Relaxed structures: R-3m PtCoO2(01-12) on P6/mmm NdGa2(10-11)

4 cells of PtCoO2(01-12) on 3 of NdGa2(10-11), with [4-3-11] along [1-10-1]; the film is strained by +3.1% and +0.2% in the plane and −1.1% along its normal. The learned potential PET-MAD placed the film on the substrate, for up to three pairs of terminations. DFT then relaxed up to 6 Å on each side of the interface, with the rest of the substrate held and the rest of the film rigid, and the same atoms of each slab alone.

The interface (20 Co, 30 Ga, 15 Nd, 40 O and 20 Pt atoms), relaxed in r2SCAN+rVV10:
125
Lattice="-6.348 -5.6444 0 6.348 -5.6444 0 0 0 38.4" pbc="T T F"
Ga 2.11 -7.45 7.319
Ga -2.123 -7.45 7.319
Ga -0.006 -1.806 7.319
Nd -0.005 -9.616 7.54
Nd -2.121 -3.972 7.54
Nd 2.111 -3.972 7.54
Ga -4.238 -6.411 8.048
Ga -0.006 -6.411 8.048
Ga 4.226 -6.411 8.048
Ga -4.237 -4.625 9.839
Ga -0.006 -4.625 9.839
Ga 4.226 -4.625 9.839
Nd -2.11 -7.082 10.521
Nd 2.122 -7.082 10.521
Nd 0.006 -1.438 10.521
Ga -0.005 -9.526 10.877
Ga -2.122 -3.882 10.877
Ga 2.11 -3.882 10.877
Ga 0 -7.978 12.822
Ga -2.116 -2.334 12.822
Ga 2.116 -2.334 12.822
Nd -4.232 -4.76 13.287
Nd 0 -4.76 13.287
Nd 4.232 -4.76 13.287
Ga -2.116 -7.185 13.752
Ga 2.116 -7.185 13.752
Ga 0 -1.541 13.752
Ga 0.032 -11.199 15.56
Ga -2.132 -5.597 15.576
Ga 2.111 -5.562 15.59
Nd 0.03 -8.043 16.048
Nd -2.136 -2.391 16.04
Nd 2.115 -2.391 16.1
Ga -4.229 -4.731 16.534
Ga -0.044 -4.743 16.486
Ga 4.286 -4.889 16.596
Ga -2.04 -8.795 18.315
Ga -0.097 -3.192 18.406
Ga 2.229 -8.696 18.595
Nd 2.027 -5.535 18.77
Ga 4.384 -7.385 18.892
Nd -2.257 -5.652 18.853
Nd -5.965 -5.395 19.039
Ga 0.027 -7.679 19.106
Ga 2.049 -2.532 19.221
O 4.227 -4.329 20.582
O 4.191 -7.194 20.788
O -2.101 -7.057 20.797
O -2.04 -4.351 20.758
Co -0.946 -8.545 21.117
Co 5.337 -5.751 21.162
Pt -4.038 -4.277 21.16
Co -0.888 -2.939 21.178
Pt 2.233 -7.145 21.313
Pt -4.057 -7.04 21.322
Co -0.851 -5.749 21.28
Pt 2.308 -4.252 21.279
O 0.25 -9.961 21.591
O 0.316 -4.303 21.735
O 0.252 -1.47 21.69
O 0.266 -7.173 21.768
O -1.399 -8.543 23.101
O -1.387 -5.699 23.121
O 4.946 -5.697 23.113
O -1.384 -2.889 23.07
Co -0.205 -9.943 23.526
Co -0.207 -1.467 23.54
Pt 2.999 -8.541 23.591
Co -0.207 -7.137 23.572
Pt -3.363 -5.682 23.583
Pt 2.987 -5.699 23.596
Co -0.189 -4.289 23.558
Pt 3 -2.876 23.616
O 1.005 -8.538 24.041
O -5.35 -5.701 24.034
O 0.997 -5.708 24.048
O 1.001 -2.874 24.045
O -0.668 -9.934 25.369
O -0.672 -7.112 25.399
O -0.671 -4.288 25.389
O -0.67 -1.468 25.381
Co 0.525 -8.522 25.87
Pt -2.651 -7.111 25.868
Pt 3.697 -7.111 25.868
Co -5.823 -5.7 25.87
Co 0.525 -5.7 25.87
Pt -2.651 -4.289 25.868
Pt 3.697 -4.289 25.868
Co 0.525 -2.878 25.87
O -4.638 -7.112 26.36
O 1.71 -7.112 26.36
O -4.638 -4.29 26.36
O 1.71 -4.29 26.36
O 0.048 -8.522 27.689
O 0.048 -5.7 27.689
O 0.048 -2.877 27.689
O 0.048 -0.055 27.689
Pt -1.938 -8.521 28.141
Pt -1.938 -5.699 28.141
Pt 4.41 -5.699 28.141
Pt -1.938 -2.877 28.141
Co 1.23 -9.933 28.194
Co 1.23 -7.111 28.194
Co 1.23 -4.289 28.194
Co 1.23 -1.466 28.194
O 2.419 -8.522 28.649
O -3.929 -5.7 28.649
O 2.419 -5.7 28.649
O 2.419 -2.877 28.649
O 0.784 -9.932 30.062
O 0.784 -7.109 30.062
O 0.784 -4.287 30.062
O 0.784 -1.465 30.062
Pt -1.24 -9.929 30.415
Pt -1.24 -7.106 30.415
Pt -1.24 -4.284 30.415
Pt -1.24 -1.462 30.415
Co 2.075 -8.521 30.455
Co -4.273 -5.699 30.455
Co 2.075 -5.699 30.455
Co 2.075 -2.876 30.455
O -3.158 -7.11 30.913
O 3.19 -7.109 30.913
O -3.158 -4.287 30.913
O 3.19 -4.287 30.913

The strained slab of R-3m PtCoO2(01-12) alone (20 Co, 40 O and 20 Pt atoms), relaxed in r2SCAN+rVV10:
80
Lattice="-6.348 -5.6444 0 6.348 -5.6444 0 0 0 24" pbc="T T F"
O -2.124 -6.767 6.955
O 4.224 -6.767 6.956
O -2.124 -3.945 6.956
O 4.224 -3.945 6.955
Co -1.015 -8.178 7.42
Co -1.015 -5.356 7.42
Co 5.333 -5.356 7.42
Co -1.014 -2.534 7.42
Pt -4.037 -6.767 7.471
Pt 2.311 -6.767 7.471
Pt -4.037 -3.945 7.471
Pt 2.311 -3.945 7.471
O 0.272 -9.589 7.83
O 0.272 -6.767 7.83
O 0.272 -3.945 7.829
O 0.272 -1.122 7.83
O -1.372 -8.178 9.232
O -1.372 -5.355 9.232
O 4.976 -5.355 9.232
O -1.372 -2.533 9.232
Co -0.172 -9.589 9.674
Pt -3.345 -8.177 9.732
Pt 3.003 -8.177 9.732
Co -0.172 -6.766 9.674
Pt -3.345 -5.355 9.732
Pt 3.003 -5.355 9.732
Co -0.172 -3.944 9.674
Co -0.172 -1.122 9.674
O 1.022 -8.178 10.178
O -5.327 -5.355 10.178
O 1.021 -5.355 10.178
O 1.021 -2.533 10.178
O -0.655 -9.588 11.517
O -0.655 -6.766 11.517
O -0.655 -3.944 11.517
O -0.655 -1.122 11.517
Co 0.539 -8.177 12.001
Pt -2.637 -6.766 11.999
Pt 3.711 -6.766 11.999
Co -5.809 -5.355 12.001
Co 0.539 -5.355 12.001
Pt -2.637 -3.944 11.999
Pt 3.711 -3.944 11.999
Co 0.539 -2.533 12.001
O 1.724 -9.589 12.491
O -4.624 -6.767 12.491
O 1.724 -6.767 12.491
O 1.724 -3.945 12.491
O 0.062 -10.999 13.82
O 0.062 -8.177 13.82
O 0.062 -5.354 13.82
O 0.062 -2.532 13.82
Co 1.244 -9.588 14.325
Pt -1.924 -8.176 14.272
Co 1.244 -6.766 14.325
Pt -1.924 -5.354 14.272
Pt 4.424 -5.354 14.272
Co 1.244 -3.944 14.325
Pt -1.924 -2.532 14.272
Co 1.244 -1.121 14.325
O 2.433 -8.177 14.78
O -3.915 -5.354 14.78
O 2.433 -5.354 14.78
O 2.433 -2.532 14.78
O 0.798 -9.586 16.193
O 0.798 -6.764 16.193
O 0.798 -3.942 16.193
O 0.798 -1.12 16.193
Pt -1.226 -9.583 16.546
Pt -1.226 -6.761 16.546
Pt -1.226 -3.939 16.546
Pt -1.226 -1.117 16.546
Co 2.089 -8.176 16.585
Co -4.259 -5.353 16.585
Co 2.089 -5.353 16.585
Co 2.089 -2.531 16.585
O -3.144 -6.764 17.044
O 3.204 -6.764 17.044
O -3.144 -3.942 17.044
O 3.204 -3.942 17.044
